Relaxed point defects in CaHf4N5 (I4/m)

Each is one defect in a periodic cell, named by the atoms that it adds and removes. Nearby atoms may have rearranged, and its site needn't be the most stable one. Unless it was free, the lattice is the bulk crystal's, which may come from another functional.

One N vacancy (Ca8Hf32N39), relaxed in r2SCAN:
79
Lattice="-7.2255 7.2255 0 7.2255 0 9.1441 14.451 14.451 18.2882" pbc="T T T"
N -1.368 4.368 2.286
Hf -4.94 8.025 2.286
Hf 1.453 2.869 4.552
N 3.613 3.613 4.575
N 0.717 4.981 4.585
N -2.244 6.509 4.585
Ca 0 7.226 4.589
Hf -2.869 8.688 4.578
N 4.351 1.364 6.866
Ca 3.613 3.613 6.858
Hf 0.752 5.061 6.878
N 2.875 5.861 6.866
N 0 7.226 6.906
Hf 2.164 7.978 6.878
Hf -0.752 9.39 6.878
N -1.364 11.576 6.85
N 6.497 2.249 9.142
N 3.613 3.613 9.141
Hf 5.763 4.356 9.138
N 4.981 6.509 9.131
N 2.249 7.954 9.142
Hf 4.356 8.688 9.138
N 0.717 12.207 9.131
Hf 2.869 5.773 9.164
Hf 1.453 10.095 9.164
N 8.596 2.878 11.43
Hf 7.983 5.07 11.43
Hf 5.07 6.468 11.43
N 7.226 7.226 11.43
N 4.368 8.593 11.43
Hf 6.468 9.381 11.43
Ca 3.613 10.838 11.43
N 5.855 11.573 11.43
N 2.857 13.083 11.43
Hf 2.155 15.209 11.43
Hf 10.095 5.763 13.722
N 9.47 7.942 13.729
N 6.509 9.47 13.729
Hf 8.688 10.095 13.722
N 10.838 10.838 13.719
Hf 5.773 11.582 13.696
N 7.954 12.202 13.718
N 4.976 13.723 13.718
Hf 4.356 15.904 13.696
Hf 12.287 6.473 15.982
N 11.576 8.59 15.994
N 8.59 10.1 16.01
Ca 10.838 10.838 16.002
Hf 7.978 12.287 15.982
N 10.1 13.087 15.994
N 7.226 14.451 15.955
Hf 9.39 15.203 15.982
Hf 6.473 16.615 15.982
N 5.861 18.802 16.01
N 13.734 9.47 18.275
N 10.838 10.838 18.285
Hf 12.998 11.582 18.308
Hf 10.095 12.989 18.282
N 12.202 13.723 18.286
Ca 7.226 14.451 18.271
N 9.47 15.168 18.275
Hf 11.582 15.904 18.308
Hf 8.688 17.32 18.282
N 7.954 19.427 18.286
Ca 14.451 14.451 18.371
N 15.819 10.083 20.574
Hf 15.251 12.165 20.574
Hf 12.165 13.651 20.574
N 11.573 15.821 20.574
Hf 13.651 16.737 20.574
Ca 10.838 18.064 20.574
N 10.104 20.306 20.574
Hf 17.32 12.998 22.84
Ca 14.451 14.451 22.778
N 16.7 15.179 22.862
N 13.723 16.7 22.862
Hf 12.989 18.808 22.866
N 15.815 17.326 25.138
Hf 19.513 13.699 25.166
